Relaxed structures from a DFT study of these cases:
- bis(ethylbenzene)molybdenum adsorbed on a full inhibitor layer of (dimethylamino)trimethylsilane (bound by SiMe3(NMe2) + H* → SiC3H9* + C2H7N; 2.7 per nm²) on amorphous Al2O3 with 7.2 OH per nm²
- the reaction O-H* + Mo(PhEt)2 → O-Mo(PhEt)(PhEt·H)* (Mo(PhEt)2 = bis(ethylbenzene)molybdenum) at a full inhibitor layer of (dimethylamino)trimethylsilane (bound by SiMe3(NMe2) + H* → SiC3H9* + C2H7N; 2.7 per nm²) on amorphous Al2O3 with 7.2 OH per nm²
- bis(ethylbenzene)molybdenum adsorbed on a full inhibitor layer of (dimethylamino)trimethylsilane (bound by SiMe3(NMe2) + H* → SiC3H9* + C2H7N; 2.7 per nm²), less one molecule per cell, on amorphous Al2O3 with 7.2 OH per nm²
- the reaction O-H* + Mo(PhEt)2 → O-Mo(PhEt)(PhEt·H)* (Mo(PhEt)2 = bis(ethylbenzene)molybdenum) at a full inhibitor layer of (dimethylamino)trimethylsilane (bound by SiMe3(NMe2) + H* → SiC3H9* + C2H7N; 2.7 per nm²), less one molecule per cell, on amorphous Al2O3 with 7.2 OH per nm²

They can include metastable forms and reference structures, such as a clean host or a free molecule. Learned potentials proposed many of the starting structures, and made any amorphous part.

A slab (Al36C25H58MoO61Si3), relaxed in r2SCAN+rVV10 with the first 52 atoms held:
184
Lattice="10.3634 0 0 -0.0736 10.699 0 0 0 32.5" pbc="T T F"
H 0.559 4.656 6
H 9.607 0.713 6.199
H 5.632 10.403 6.731
O 0.467 5.129 6.829
O 9.748 10.666 6.761
H 9.216 6.821 7.071
O 5.081 10.394 7.52
H 5.85 3.325 7.611
H 1.074 0.032 7.696
O 8.667 6.339 7.703
O 9.895 2.857 7.856
O 7.309 9.059 7.923
O 7.394 1.112 8.008
O 5.21 2.731 8.013
O 2.407 3.369 8.13
Al 9.449 4.684 8.081
Al 1.776 5.05 8.104
O 2.843 6.349 8.106
Al 8.641 10.293 8.097
O 1.708 0.529 8.281
Al 1.059 2.227 8.485
Al 5.694 1.061 8.626
O 7.882 4.029 8.639
O 9.609 8.793 8.656
Al 8.473 2.212 8.85
Al 5.698 9.097 8.78
Al 8.071 7.672 8.858
O 3.776 9.044 9.201
Al 3.864 3.176 9.336
O 0.419 4.942 9.326
O 9.387 0.712 9.424
Al 3.141 7.388 9.432
O 4.031 1.361 9.509
O 6.329 7.542 9.528
Al 2.936 10.63 9.5
O 5.972 10.427 9.972
Al 6.879 4.149 10.114
O 0.801 2.328 10.245
O 5.134 4.168 10.174
Al 10.305 8.272 10.16
O 1.593 7.613 10.329
O 9.011 7.104 10.36
O 7.605 2.534 10.503
O 2.728 4.054 10.619
Al 0.226 0.58 10.739
O 4.096 6.629 10.674
Al 0.954 4.024 10.781
O 1.936 10.629 10.955
O 7.274 5.504 11.122
Al 5.875 6.843 11.183
O 9.971 9.604 11.252
Al 4.009 4.947 11.604
Al 5.892 10.148 11.639
Al 8.883 5.919 11.694
O 10.065 4.572 11.937
Al 8.028 1.837 12.096
Al 2.002 7.287 12.102
O 9.731 1.282 12.223
O 6.382 8.465 12.166
O 4.411 10.548 12.513
O 6.904 0.562 12.591
O 2.483 5.658 12.57
O 5.236 5.987 12.611
O 4.528 3.564 12.741
O 0.276 7.492 12.742
Al 2.57 10.433 12.709
Al 10.124 9.19 12.907
O 2.731 8.569 13.077
O 7.649 3.166 13.151
O 2.343 1.456 13.318
O 8.674 5.988 13.508
O 0.882 10.284 13.584
Al 0.413 1.286 13.726
Al 6.032 3.362 13.744
Al 3.522 2.608 13.846
Al 9.718 4.33 13.803
Al 7.019 8.537 13.835
Al 5.396 0.268 14.047
O 8.77 8.944 14.01
O 0.209 2.906 14.281
Al 2.337 5.314 14.318
Al 5.164 6.16 14.315
O 5.124 1.938 14.498
O 0.628 5.48 14.549
Al 10.09 6.973 14.482
O 6.109 4.752 14.837
O 3.53 6.603 14.846
O 6.535 7.17 14.773
O 6.64 10.013 14.816
O 2.837 3.782 14.897
O 3.885 10.017 14.905
Al 2.871 8.345 14.957
Al 7.702 5.639 15.09
O 9.421 0.98 15.154
O 1.007 8.065 15.216
Al 8.38 10.253 15.329
O 8.748 4.191 15.384
H 3.818 10.265 15.839
H 1.698 3.23 15.911
O 8.918 6.801 15.889
Al 9.633 2.696 15.971
H 0.956 8.157 16.179
H 8.653 7.645 16.317
O 1.063 2.972 16.666
H 6.919 3.936 16.744
O 2.949 8.484 16.73
O 8.596 9.343 16.766
H 3.11 5.414 17.144
H 3.909 3.838 17.162
H 6.224 8.027 17.231
H 5.165 6.617 17.363
H 1.024 10.266 17.41
H 5.367 10.573 17.356
H 5.557 4.776 17.462
O 8.965 2.419 17.619
H 5.916 1.985 17.723
C 6.434 4.165 17.685
C 3.244 4.495 17.719
H 0.346 5.607 17.689
H 3.816 0.446 17.795
C 5.447 7.558 17.838
H 0.202 0.968 18.025
Si 3.941 8.649 18.007
Si 1.65 3.664 18.121
C 4.533 10.432 18.052
H 8.02 5.657 18.215
C 0.362 10.624 18.207
C 6.169 2.832 18.35
H 0.491 7.671 18.314
Si 9.237 9.52 18.275
C 7.409 4.85 18.61
C 0.475 4.99 18.582
H 3.739 4.755 18.66
H 9.256 7.06 18.726
H 5.875 7.3 18.81
C 9.929 7.904 18.843
H 9.838 4.681 18.891
H 4.981 0.016 19.038
H 2.773 1.703 19.125
H 0.927 10.548 19.138
Mo 8.099 2.886 19.243
H 7.514 0.275 19.303
H 7.041 9.256 19.271
H 0.901 5.618 19.368
C 7.855 9.968 19.432
C 2.044 2.44 19.465
H 2.747 7.178 19.602
C 3.084 8.218 19.608
C 5.917 2.738 19.754
H 2.22 8.85 19.814
H 1.203 1.913 19.902
H 10.19 7.969 19.904
C 7.078 4.898 19.995
H 5.395 1.903 20.205
H 7.565 6.943 20.175
H 2.528 3.021 20.258
H 3.789 8.331 20.438
H 9.636 1.158 20.492
C 6.345 3.826 20.548
H 8.182 9.861 20.467
H -0.006 3.582 20.635
C 7.537 6.069 20.831
C 9.055 1.887 21.057
C 9.519 3.234 21.225
H 8.565 5.925 21.173
H 6.243 3.766 21.624
H 5.597 6.491 21.704
H 7.738 0.4 21.944
C 8.147 1.397 22.047
C 6.638 6.383 22.02
C 9.25 3.926 22.433
H 6.946 7.316 22.496
H 9.755 4.868 22.609
H 6.675 5.597 22.775
C 7.823 2.138 23.15
C 8.414 3.407 23.393
H 7.139 1.728 23.888
H 8.694 6.137 24.208
C 8.12 4.098 24.698
H 7.044 4.309 24.75
H 9.974 5.191 24.968
C 8.899 5.377 24.964
H 8.305 3.384 25.509
H 8.628 5.794 25.934

A slab (Al36C25H58MoO61Si3), relaxed in r2SCAN+rVV10 with the first 52 atoms held:
184
Lattice="10.3634 0 0 -0.0736 10.699 0 0 0 32.5" pbc="T T F"
H 0.559 4.656 6
H 9.607 0.713 6.199
H 5.632 10.403 6.731
O 0.467 5.129 6.829
O 9.748 10.666 6.761
H 9.216 6.821 7.071
O 5.081 10.394 7.52
H 5.85 3.325 7.611
H 1.074 0.032 7.696
O 8.667 6.339 7.703
O 9.895 2.857 7.856
O 7.309 9.059 7.923
O 7.394 1.112 8.008
O 5.21 2.731 8.013
O 2.407 3.369 8.13
Al 9.449 4.684 8.081
Al 1.776 5.05 8.104
O 2.843 6.349 8.106
Al 8.641 10.293 8.097
O 1.708 0.529 8.281
Al 1.059 2.227 8.485
Al 5.694 1.061 8.626
O 7.882 4.029 8.639
O 9.609 8.793 8.656
Al 8.473 2.212 8.85
Al 5.698 9.097 8.78
Al 8.071 7.672 8.858
O 3.776 9.044 9.201
Al 3.864 3.176 9.336
O 0.419 4.942 9.326
O 9.387 0.712 9.424
Al 3.141 7.388 9.432
O 4.031 1.361 9.509
O 6.329 7.542 9.528
Al 2.936 10.63 9.5
O 5.972 10.427 9.972
Al 6.879 4.149 10.114
O 0.801 2.328 10.245
O 5.134 4.168 10.174
Al 10.305 8.272 10.16
O 1.593 7.613 10.329
O 9.011 7.104 10.36
O 7.605 2.534 10.503
O 2.728 4.054 10.619
Al 0.226 0.58 10.739
O 4.096 6.629 10.674
Al 0.954 4.024 10.781
O 1.936 10.629 10.955
O 7.274 5.504 11.122
Al 5.875 6.843 11.183
O 9.971 9.604 11.252
Al 4.009 4.947 11.604
Al 5.887 10.152 11.642
Al 8.883 5.921 11.691
O 10.06 4.571 11.931
Al 8.023 1.841 12.099
Al 1.997 7.285 12.098
O 9.725 1.282 12.221
O 6.379 8.468 12.169
O 4.408 10.546 12.528
O 6.901 0.563 12.594
O 2.478 5.656 12.562
O 5.243 5.977 12.613
O 0.267 7.485 12.727
Al 2.565 10.434 12.702
O 4.533 3.567 12.752
Al 10.125 9.186 12.907
O 2.724 8.571 13.068
O 7.64 3.171 13.155
O 2.344 1.454 13.322
O 8.665 5.986 13.502
O 0.882 10.286 13.574
Al 0.406 1.284 13.726
Al 3.526 2.602 13.846
Al 6.03 3.364 13.771
Al 9.704 4.332 13.794
Al 7.024 8.542 13.836
O 8.777 8.938 14.019
Al 5.399 0.261 14.062
O 0.201 2.909 14.264
Al 2.331 5.315 14.31
Al 5.164 6.158 14.316
O 5.121 1.932 14.506
O 0.621 5.479 14.537
Al 10.077 6.97 14.47
O 3.527 6.606 14.82
O 6.537 7.168 14.761
O 6.655 10.016 14.825
O 2.843 3.785 14.891
O 6.095 4.747 14.895
Al 2.86 8.338 14.943
O 3.912 9.98 14.931
Al 7.697 5.635 15.093
O 9.441 0.973 15.156
O 0.988 8.072 15.186
O 8.736 4.194 15.377
Al 8.394 10.251 15.351
H 1.71 3.268 15.876
O 8.909 6.795 15.881
H 3.87 10.192 15.875
Al 9.64 2.711 15.956
H 0.935 8.188 16.146
H 8.643 7.643 16.298
O 1.067 3.033 16.635
O 2.896 8.442 16.72
O 8.601 9.338 16.787
H 3.618 4.727 16.911
H 6.274 3.584 16.995
H 2.326 5.917 17.156
H 5.035 6.368 17.182
H 6.136 7.754 17.211
H 5.437 10.284 17.455
O 9.01 2.467 17.588
C 2.843 5.059 17.597
C 5.331 7.25 17.751
H 3.906 0.207 17.919
H 0.981 10.281 17.861
H 0.476 7.454 18.035
Si 3.893 8.429 18.003
Si 1.673 3.713 18.076
C 6.079 3.668 18.064
C 4.594 10.152 18.142
H 5.958 1.42 18.204
H 5.071 4.081 18.192
H 10.058 5.074 18.173
H 7.656 5.293 18.171
H 10.296 0.869 18.329
Si 9.17 9.303 18.333
H 3.328 5.416 18.508
H 9.248 6.847 18.483
C 0.168 10.547 18.548
H 3.576 2.269 18.606
C 9.953 7.658 18.642
C 6.234 2.316 18.736
C 7.166 4.498 18.732
H 5.737 6.88 18.695
C 0.324 4.622 18.938
C 2.604 2.453 19.07
H 4.961 10.373 19.145
H 2.095 1.497 19.182
H 6.992 8.633 19.168
Mo 8.284 2.794 19.315
H 0.779 5.435 19.509
C 7.705 9.397 19.482
H 7.202 10.365 19.457
H 10.044 4.1 19.649
H 2.48 7.114 19.622
C 2.988 8.078 19.601
H 0.573 10.501 19.563
H 10.275 7.613 19.687
H 2.241 8.852 19.791
H 2.81 2.853 20.068
C 6.218 2.322 20.153
C 7.206 4.582 20.172
H 8.225 6.449 20.303
H 0.333 2.081 20.365
H 3.7 8.1 20.431
H 8.934 0.349 20.545
H 7.981 9.173 20.515
H 5.997 1.423 20.718
C 6.635 3.478 20.848
H 5.79 6.901 20.83
C 9.838 2.254 21.004
C 7.658 5.782 20.956
C 8.883 1.216 21.18
C 6.491 6.544 21.588
H 8.339 5.458 21.749
H 6.739 3.424 21.926
H 0.322 4.034 21.899
C 9.954 3.244 22.03
H 6.843 7.411 22.153
H 5.934 5.898 22.27
C 8.169 1.131 22.394
H 7.501 0.292 22.559
C 9.206 3.189 23.179
H 10.248 5.864 23.185
C 8.321 2.09 23.363
H 1 4.819 24.066
C 0.011 5.282 24.1
H 7.767 2.015 24.293
C 9.28 4.238 24.259
H 8.306 4.742 24.316
H -0.004 5.98 24.938
H 9.395 3.731 25.223

A slab (Al36C22H50MoO61Si2), relaxed in r2SCAN+rVV10 with the first 52 atoms held:
172
Lattice="10.3634 0 0 -0.0736 10.699 0 0 0 30" pbc="T T F"
H 0.559 4.656 6
H 9.607 0.713 6.199
H 5.632 10.403 6.731
O 0.467 5.129 6.829
O 9.748 10.666 6.761
H 9.216 6.821 7.071
O 5.081 10.394 7.52
H 5.85 3.325 7.611
H 1.074 0.032 7.696
O 8.667 6.339 7.703
O 9.895 2.857 7.856
O 7.309 9.059 7.923
O 7.394 1.112 8.008
O 5.21 2.731 8.013
O 2.407 3.369 8.13
Al 9.449 4.684 8.081
Al 1.776 5.05 8.104
O 2.843 6.349 8.106
Al 8.641 10.293 8.097
O 1.708 0.529 8.281
Al 1.059 2.227 8.485
Al 5.694 1.061 8.626
O 7.882 4.029 8.639
O 9.609 8.793 8.656
Al 8.473 2.212 8.85
Al 5.698 9.097 8.78
Al 8.071 7.672 8.858
O 3.776 9.044 9.201
Al 3.864 3.176 9.336
O 0.419 4.942 9.326
O 9.387 0.712 9.424
Al 3.141 7.388 9.432
O 4.031 1.361 9.509
O 6.329 7.542 9.528
Al 2.936 10.63 9.5
O 5.972 10.427 9.972
Al 6.879 4.149 10.114
O 0.801 2.328 10.245
O 5.134 4.168 10.174
Al 10.305 8.272 10.16
O 1.593 7.613 10.329
O 9.011 7.104 10.36
O 7.605 2.534 10.503
O 2.728 4.054 10.619
Al 0.226 0.58 10.739
O 4.096 6.629 10.674
Al 0.954 4.024 10.781
O 1.936 10.629 10.955
O 7.274 5.504 11.122
Al 5.875 6.843 11.183
O 9.971 9.604 11.252
Al 4.009 4.947 11.604
Al 5.878 10.124 11.646
Al 8.892 5.93 11.703
O 10.061 4.553 11.95
Al 8.01 1.814 12.092
Al 1.99 7.272 12.078
O 9.729 1.31 12.206
O 6.367 8.457 12.206
O 4.383 10.542 12.521
O 6.876 0.553 12.588
O 2.47 5.643 12.557
O 5.238 5.971 12.614
O 0.28 7.437 12.664
Al 2.545 10.397 12.685
O 4.495 3.596 12.808
Al 10.098 9.14 12.902
O 2.753 8.527 13.062
O 7.614 3.121 13.173
O 2.305 1.435 13.306
O 8.622 5.937 13.51
O 0.891 10.238 13.523
Al 0.376 1.224 13.722
Al 3.512 2.542 13.8
Al 6.019 3.338 13.802
Al 9.694 4.347 13.82
Al 7.077 8.526 13.887
O 8.826 8.615 13.966
Al 5.362 0.226 14.061
Al 2.254 5.378 14.29
Al 5.149 6.149 14.316
O 0.221 2.894 14.352
Al 9.958 7.051 14.447
O 5.066 1.91 14.505
O 0.554 5.525 14.53
H 1.617 3.329 14.836
O 2.579 3.702 14.8
O 6.499 7.155 14.808
O 6.638 10.005 14.818
O 6.045 4.725 14.918
O 3.501 6.523 14.853
Al 2.863 8.318 14.921
O 3.897 9.969 14.939
O 9.444 0.849 14.967
Al 7.655 5.635 15.099
O 0.995 8.052 15.167
O 8.651 4.167 15.35
Al 8.048 10.682 15.726
Al 9.273 2.535 15.785
O 8.866 6.761 15.947
H 3.952 10.037 15.908
H 0.837 8.355 16.071
O 7.656 1.637 16.329
H 8.563 7.595 16.353
O 3.093 8.431 16.676
O 8.485 9.524 16.928
H 7.043 1.922 17.01
H 5.639 3.564 17.039
H 0.822 5.59 17.065
O 10.244 2.621 17.205
H 3.048 7.599 17.152
H 5.531 0.098 17.417
H 2.306 4.654 17.352
H 0.804 0.401 17.616
H 1.293 9.417 17.65
C 1.382 5.019 17.812
H 4.516 5.56 18.022
C 5.514 3.65 18.121
H 4.996 8.435 18.082
H 3.835 10.625 18.124
H 6.26 5.691 18.229
C 0.666 10.153 18.159
C 4.905 10.564 18.335
H 4.622 3.089 18.407
Si 0.316 3.597 18.427
Si 9.248 9.669 18.389
H 8.572 4.898 18.51
C 5.377 5.119 18.536
H 6.368 3.194 18.631
H 1.655 5.695 18.63
H 9.696 7.247 18.676
C 5.268 9.167 18.844
H 8.696 1.279 18.956
H 6.346 9.091 18.995
H 5.217 0.635 19.073
H 1.131 10.308 19.138
C 9.168 4.341 19.24
C 9.137 8.007 19.229
H 2.718 8.235 19.196
H 2.188 2.205 19.341
H 8.102 7.664 19.31
C 8.52 0.307 19.422
H 7.446 0.179 19.556
C 1.244 2.611 19.716
H 8.529 3.581 19.695
H 3.139 4.567 19.965
H 9.453 5.042 20.029
C 5.196 5.24 20.024
H 0.637 1.769 20.053
C 3.225 8.397 20.14
C 4.568 8.857 20.135
H 9.549 8.052 20.241
H 8.975 0.338 20.417
H 7.208 5.925 20.443
H 1.468 3.222 20.594
C 3.958 4.86 20.609
C 6.261 5.625 20.876
H 1.521 7.796 21.346
Mo 4.458 6.936 21.387
C 2.541 8.161 21.359
C 5.216 9.081 21.379
H 6.245 9.425 21.389
C 3.793 4.85 22.015
C 6.096 5.638 22.283
H 2.839 4.566 22.446
C 3.195 8.401 22.592
C 4.534 8.86 22.602
C 4.861 5.242 22.854
H 6.912 5.956 22.921
H 2.68 8.211 23.526
H 5.042 9.026 23.544
H 4.729 5.261 23.929

A slab (Al36C22H50MoO61Si2), relaxed in r2SCAN+rVV10 with the first 52 atoms held:
172
Lattice="10.3634 0 0 -0.0736 10.699 0 0 0 30" pbc="T T F"
H 0.559 4.656 6
H 9.607 0.713 6.199
H 5.632 10.403 6.731
O 0.467 5.129 6.829
O 9.748 10.666 6.761
H 9.216 6.821 7.071
O 5.081 10.394 7.52
H 5.85 3.325 7.611
H 1.074 0.032 7.696
O 8.667 6.339 7.703
O 9.895 2.857 7.856
O 7.309 9.059 7.923
O 7.394 1.112 8.008
O 5.21 2.731 8.013
O 2.407 3.369 8.13
Al 9.449 4.684 8.081
Al 1.776 5.05 8.104
O 2.843 6.349 8.106
Al 8.641 10.293 8.097
O 1.708 0.529 8.281
Al 1.059 2.227 8.485
Al 5.694 1.061 8.626
O 7.882 4.029 8.639
O 9.609 8.793 8.656
Al 8.473 2.212 8.85
Al 5.698 9.097 8.78
Al 8.071 7.672 8.858
O 3.776 9.044 9.201
Al 3.864 3.176 9.336
O 0.419 4.942 9.326
O 9.387 0.712 9.424
Al 3.141 7.388 9.432
O 4.031 1.361 9.509
O 6.329 7.542 9.528
Al 2.936 10.63 9.5
O 5.972 10.427 9.972
Al 6.879 4.149 10.114
O 0.801 2.328 10.245
O 5.134 4.168 10.174
Al 10.305 8.272 10.16
O 1.593 7.613 10.329
O 9.011 7.104 10.36
O 7.605 2.534 10.503
O 2.728 4.054 10.619
Al 0.226 0.58 10.739
O 4.096 6.629 10.674
Al 0.954 4.024 10.781
O 1.936 10.629 10.955
O 7.274 5.504 11.122
Al 5.875 6.843 11.183
O 9.971 9.604 11.252
Al 4.009 4.947 11.604
Al 5.879 10.121 11.643
Al 8.89 5.928 11.701
O 10.064 4.554 11.951
Al 8.007 1.813 12.092
Al 1.996 7.279 12.082
O 9.729 1.312 12.203
O 6.369 8.454 12.2
O 4.383 10.548 12.504
O 6.876 0.548 12.589
O 2.481 5.652 12.568
O 5.237 5.973 12.617
O 0.288 7.444 12.673
Al 2.549 10.396 12.69
O 4.496 3.598 12.803
Al 10.099 9.145 12.901
O 2.754 8.529 13.073
O 7.607 3.117 13.174
O 2.3 1.44 13.297
O 8.622 5.937 13.505
O 0.891 10.239 13.531
Al 0.377 1.227 13.717
Al 3.51 2.545 13.79
Al 6.015 3.341 13.806
Al 9.698 4.35 13.821
Al 7.076 8.521 13.879
Al 5.365 0.232 14.046
O 8.826 8.618 13.962
Al 2.259 5.393 14.302
Al 5.147 6.151 14.319
O 0.221 2.894 14.357
Al 9.963 7.053 14.444
O 5.062 1.913 14.498
O 0.555 5.525 14.527
H 1.613 3.335 14.82
O 2.579 3.708 14.789
O 6.498 7.156 14.806
O 6.63 9.995 14.812
O 9.422 0.854 14.943
O 6.039 4.725 14.926
O 3.506 6.543 14.881
Al 2.869 8.332 14.945
O 3.892 9.999 14.909
Al 7.649 5.633 15.098
O 1.012 8.037 15.193
O 8.645 4.164 15.342
Al 8.047 10.664 15.704
Al 9.244 2.525 15.767
O 8.866 6.756 15.929
H 3.921 10.046 15.883
H 0.87 8.287 16.115
O 7.63 1.609 16.322
H 8.565 7.592 16.332
O 3.104 8.581 16.691
O 8.52 9.487 16.873
H 7.04 1.881 17.027
H 0.749 5.534 17.024
O 10.167 2.588 17.215
H 2.147 4.466 17.215
H 4.911 6.734 17.276
H 3.189 7.89 17.353
H 1.362 9.815 17.482
H 0.621 0.685 17.684
C 1.312 4.936 17.745
C 0.654 10.38 18.095
C 5.301 6.433 18.242
H 0.23 7.382 18.191
H 6.772 8.021 18.306
Si 9.379 9.529 18.284
Si 0.205 3.588 18.427
H 3.917 4.78 18.487
H 8.394 4.8 18.453
H 1.73 5.597 18.508
H 8.925 7.073 18.606
C 6.366 7.159 18.825
C 9.747 7.765 18.765
C 4.741 5.328 18.929
H 1.115 10.472 19.083
H 4.932 2.377 19.199
C 9.014 4.283 19.191
H 3.592 9.802 19.216
H 8.29 0.755 19.3
H 2.063 2.233 19.418
H 1.849 8.055 19.476
H 8.411 3.475 19.618
C 8.341 10.401 19.572
H 7.348 9.952 19.661
C 1.121 2.661 19.77
H 10.027 7.71 19.82
H 9.217 4.994 19.996
C 6.866 6.775 20.095
C 3.6 9.163 20.092
H 0.514 1.842 20.164
C 5.236 4.928 20.196
C 2.613 8.158 20.234
C 5.153 2.412 20.27
Mo 4.663 7.156 20.327
H 6.233 2.306 20.396
H 1.343 3.336 20.6
H 1.116 5.975 20.588
H 7.668 7.337 20.558
H 8.813 10.373 20.559
H 4.666 1.556 20.739
H 3.561 3.763 20.784
C 6.305 5.663 20.77
C 4.649 3.725 20.875
H 5.381 10.055 20.963
C 4.609 9.303 21.074
C 2.611 7.284 21.358
C 1.521 6.27 21.559
H 6.687 5.377 21.745
H 4.882 3.758 21.943
H 1.948 5.369 22.011
H -0.029 7.721 22.038
C 4.622 8.438 22.196
C 3.625 7.442 22.336
C 0.396 6.802 22.45
H 9.955 6.069 22.546
H 5.406 8.528 22.939
H 3.645 6.775 23.191
H 0.767 7.034 23.45

A slab (Al36C22H50MoO61Si2), relaxed in r2SCAN+rVV10 with the first 52 atoms held:
172
Lattice="10.3634 0 0 -0.0736 10.699 0 0 0 30" pbc="T T F"
H 0.559 4.656 6
H 9.607 0.713 6.199
H 5.632 10.403 6.731
O 0.467 5.129 6.829
O 9.748 10.666 6.761
H 9.216 6.821 7.071
O 5.081 10.394 7.52
H 5.85 3.325 7.611
H 1.074 0.032 7.696
O 8.667 6.339 7.703
O 9.895 2.857 7.856
O 7.309 9.059 7.923
O 7.394 1.112 8.008
O 5.21 2.731 8.013
O 2.407 3.369 8.13
Al 9.449 4.684 8.081
Al 1.776 5.05 8.104
O 2.843 6.349 8.106
Al 8.641 10.293 8.097
O 1.708 0.529 8.281
Al 1.059 2.227 8.485
Al 5.694 1.061 8.626
O 7.882 4.029 8.639
O 9.609 8.793 8.656
Al 8.473 2.212 8.85
Al 5.698 9.097 8.78
Al 8.071 7.672 8.858
O 3.776 9.044 9.201
Al 3.864 3.176 9.336
O 0.419 4.942 9.326
O 9.387 0.712 9.424
Al 3.141 7.388 9.432
O 4.031 1.361 9.509
O 6.329 7.542 9.528
Al 2.936 10.63 9.5
O 5.972 10.427 9.972
Al 6.879 4.149 10.114
O 0.801 2.328 10.245
O 5.134 4.168 10.174
Al 10.305 8.272 10.16
O 1.593 7.613 10.329
O 9.011 7.104 10.36
O 7.605 2.534 10.503
O 2.728 4.054 10.619
Al 0.226 0.58 10.739
O 4.096 6.629 10.674
Al 0.954 4.024 10.781
O 1.936 10.629 10.955
O 7.274 5.504 11.122
Al 5.875 6.843 11.183
O 9.971 9.604 11.252
Al 4.009 4.947 11.604
Al 5.88 10.124 11.646
Al 8.892 5.928 11.704
O 10.064 4.554 11.953
Al 8.01 1.815 12.091
Al 1.992 7.274 12.079
O 9.73 1.312 12.204
O 6.368 8.455 12.201
O 4.382 10.544 12.516
O 6.877 0.554 12.585
O 2.471 5.645 12.56
O 5.238 5.971 12.614
O 0.284 7.44 12.671
Al 2.545 10.398 12.685
O 4.494 3.597 12.807
Al 10.096 9.142 12.902
O 2.756 8.528 13.063
O 7.614 3.121 13.173
O 2.302 1.438 13.301
O 8.626 5.937 13.511
O 0.892 10.238 13.523
Al 0.375 1.224 13.721
Al 3.509 2.544 13.797
Al 6.019 3.337 13.801
Al 9.699 4.348 13.826
Al 7.074 8.521 13.882
O 8.824 8.617 13.965
Al 5.353 0.227 14.058
Al 2.256 5.381 14.293
Al 5.15 6.146 14.316
O 0.22 2.891 14.36
O 5.062 1.912 14.502
O 0.557 5.525 14.539
Al 9.963 7.054 14.452
H 1.617 3.329 14.838
O 2.579 3.703 14.801
O 6.5 7.151 14.807
O 6.623 9.996 14.806
O 6.046 4.723 14.92
O 3.504 6.525 14.858
Al 2.867 8.323 14.922
O 3.881 9.991 14.934
O 9.433 0.843 14.954
Al 7.657 5.634 15.098
O 1.003 8.053 15.179
O 8.651 4.165 15.352
Al 8.035 10.674 15.706
Al 9.256 2.523 15.779
O 8.866 6.763 15.947
H 3.938 10.041 15.904
H 0.855 8.331 16.092
O 7.628 1.627 16.299
H 8.559 7.6 16.344
O 3.123 8.446 16.674
O 8.457 9.505 16.901
H 7.02 1.912 16.984
H 5.584 3.487 16.997
H 3.181 7.61 17.139
O 10.196 2.576 17.221
H 0.83 5.564 17.17
H 2.252 4.523 17.387
H 0.778 0.296 17.735
H 1.189 9.29 17.786
H 5.316 0.147 17.892
C 1.365 4.928 17.883
C 5.452 3.531 18.08
H 4.368 5.391 18.058
H 6.109 5.597 18.231
H 4.581 2.925 18.341
C 0.575 10.051 18.274
H 4.966 8.429 18.373
Si 9.129 9.636 18.405
H 3.571 10.503 18.377
Si 0.232 3.545 18.461
H 8.506 4.885 18.457
C 5.26 4.979 18.542
H 6.32 3.089 18.58
H 1.702 5.547 18.722
C 4.607 10.519 18.724
H 9.522 7.218 18.765
H 8.643 1.272 18.924
H 2.599 7.858 19.081
C 9.068 4.323 19.21
H 7.862 7.655 19.176
C 8.902 7.985 19.238
C 5.027 9.13 19.209
H 1.005 10.18 19.272
H 7.28 0.233 19.361
C 8.368 0.31 19.361
H 4.765 0.563 19.52
H 2.008 2.086 19.464
H 6.068 9.146 19.54
H 8.401 3.576 19.647
C 1.07 2.539 19.796
H 3.17 4.098 20.032
H 9.333 5.024 20.006
C 5.111 5.056 20.038
H 0.415 1.728 20.121
C 2.931 8.002 20.101
H 9.176 8.028 20.296
C 4.174 8.643 20.345
H 8.698 0.315 20.404
H 7.012 6.028 20.404
H 1.282 3.157 20.672
C 3.959 4.5 20.654
C 6.13 5.595 20.861
H 1.169 7.071 20.966
C 2.11 7.57 21.173
Mo 4.166 6.624 21.432
C 4.579 8.846 21.691
H 5.531 9.326 21.892
C 3.837 4.461 22.065
C 6.006 5.579 22.273
H 2.951 4.036 22.521
C 2.523 7.783 22.509
C 3.761 8.419 22.768
C 4.862 5.001 22.876
H 6.785 6.015 22.889
H 1.906 7.441 23.331
H 4.088 8.572 23.79
H 4.76 4.999 23.955
